Relaxed structures from a DFT study of a free-standing 1.06 nm thick (110) film of IrAl (Pm-3m); 5 atomic layers

They can include metastable forms, forms that only their symmetry keeps from distorting, and reference structures, such as a clean host or a free molecule. Many lattices were held, and may come from another functional.

A film (5 Al and 5 Ir atoms), relaxed in PBEsol:
10
Lattice="2.994 0 0 0 4.2341 0 0 0 23.5" pbc="T T F"
Al 1.497 2.117 7.393
Ir 0 0 7.627
Al 1.497 0 9.616
Ir 0 2.117 9.683
Ir 0 0 11.75
Al 1.497 2.117 11.75
Ir 0 2.117 13.817
Al 1.497 0 13.884
Ir 0 0 15.873
Al 1.497 2.117 16.107

A film (5 Al and 5 Ir atoms), relaxed in r2SCAN:
10
Lattice="2.994 0 0 0 4.2341 0 0 0 23.5" pbc="T T F"
Al 1.497 2.117 7.401
Ir 0 0 7.615
Al 1.497 0 9.606
Ir 0 2.117 9.679
Ir 0 0 11.75
Al 1.497 2.117 11.75
Ir 0 2.117 13.821
Al 1.497 0 13.894
Ir 0 0 15.885
Al 1.497 2.117 16.099
